Relaxed surfaces of PtGaSi (R-3m)

Miller indices refer to the conventional cell with roughly a = 4.1 Å, c = 20.4 Å. A slab's termination, or an adsorbate's site, needn't be the most stable one. Unless it was free, the lattice is the bulk crystal's, which may come from another functional.

A (0001) slab with CO2H added as an adsorbate (CGa12HO2Pt12Si12), relaxed in RPBE with the first 27 atoms held:
40
Lattice="0 7.222 0 -6.2544 3.611 0 0 0 26.5274" pbc="T T F"
Ga 0 0 5.933
Ga -2.085 3.611 5.933
Ga -4.17 7.222 5.933
Pt -2.085 1.204 6.942
Pt -4.17 4.815 6.942
Pt 0 4.815 6.942
Si -4.17 2.407 7.63
Si 0 2.407 7.63
Si -2.085 6.018 7.63
Si -2.085 1.204 9.394
Si -4.17 4.815 9.394
Si 0 4.815 9.394
Pt -4.17 2.407 10.11
Pt 0 2.407 10.11
Pt -2.085 6.018 10.11
Ga 0 0 11.192
Ga -2.085 3.611 11.192
Ga -4.17 7.222 11.192
Ga -4.17 2.407 12.835
Ga 0 2.407 12.835
Ga -2.085 6.018 12.835
Pt 0 0 13.917
Pt -2.085 3.611 13.917
Pt -4.17 7.222 13.917
Si -2.085 1.204 14.633
Si -4.17 4.815 14.633
Si 0 4.815 14.633
Si -2.079 3.589 16.442
Si -4.193 7.199 16.44
Si -0.008 7.224 16.442
Pt -4.183 4.801 17.066
Pt -0.01 4.794 17.066
Pt -2.086 8.415 17.059
Ga -2.096 6.01 18.025
Ga -4.175 9.609 18.024
Ga -0.007 2.393 18.125
C -0.026 2.367 20.203
O -5.197 6.631 20.737
O -0.88 1.842 20.891
H -5.282 6.569 21.714

A (0001) slab with CO2H added as an adsorbate (CGa12HO2Pt12Si12), relaxed in RPBE with the first 27 atoms held:
40
Lattice="0 7.222 0 -6.2544 3.611 0 0 0 26.5274" pbc="T T F"
Ga 0 0 5.933
Ga -2.085 3.611 5.933
Ga -4.17 7.222 5.933
Pt -2.085 1.204 6.942
Pt -4.17 4.815 6.942
Pt 0 4.815 6.942
Si -4.17 2.407 7.63
Si 0 2.407 7.63
Si -2.085 6.018 7.63
Si -2.085 1.204 9.394
Si -4.17 4.815 9.394
Si 0 4.815 9.394
Pt -4.17 2.407 10.11
Pt 0 2.407 10.11
Pt -2.085 6.018 10.11
Ga 0 0 11.192
Ga -2.085 3.611 11.192
Ga -4.17 7.222 11.192
Ga -4.17 2.407 12.835
Ga 0 2.407 12.835
Ga -2.085 6.018 12.835
Pt 0 0 13.917
Pt -2.085 3.611 13.917
Pt -4.17 7.222 13.917
Si -2.085 1.204 14.633
Si -4.17 4.815 14.633
Si 0 4.815 14.633
Si -6.237 3.652 16.376
Si -2.163 3.657 16.372
Si -4.196 7.187 16.376
Pt -2.103 1.214 17.077
Pt -0.018 4.827 17.077
Pt -4.207 4.837 17.299
Ga -0.189 2.517 18.032
Ga -1.999 6.083 17.978
Ga -4.182 9.524 17.978
C -4.511 5.013 19.374
O -5.53 5.601 19.853
O -3.638 4.511 20.29
H -4.005 4.724 21.178

A (0001) slab with CO2H added as an adsorbate (CGa12HO2Pt12Si12), relaxed in RPBE with the first 27 atoms held:
40
Lattice="0 7.222 0 -6.2544 3.611 0 0 0 26.5274" pbc="T T F"
Ga 0 0 5.933
Ga -2.085 3.611 5.933
Ga -4.17 7.222 5.933
Pt -2.085 1.204 6.942
Pt -4.17 4.815 6.942
Pt 0 4.815 6.942
Si -4.17 2.407 7.63
Si 0 2.407 7.63
Si -2.085 6.018 7.63
Si -2.085 1.204 9.394
Si -4.17 4.815 9.394
Si 0 4.815 9.394
Pt -4.17 2.407 10.11
Pt 0 2.407 10.11
Pt -2.085 6.018 10.11
Ga 0 0 11.192
Ga -2.085 3.611 11.192
Ga -4.17 7.222 11.192
Ga -4.17 2.407 12.835
Ga 0 2.407 12.835
Ga -2.085 6.018 12.835
Pt 0 0 13.917
Pt -2.085 3.611 13.917
Pt -4.17 7.222 13.917
Si -2.085 1.204 14.633
Si -4.17 4.815 14.633
Si 0 4.815 14.633
Si -0.085 0.061 16.435
Si -2.186 3.644 16.436
Si -4.226 7.248 16.444
Pt -0.121 4.877 16.99
Pt -2.134 1.284 17.122
Pt -4.27 4.806 17.122
Ga -0.007 2.53 18.097
Ga -2.189 6.071 18.053
Ga -4.285 9.564 18.097
O -5.873 6.857 20.032
O -4.712 8.867 20.033
C -5.332 7.884 20.556
H -5.406 7.927 21.663
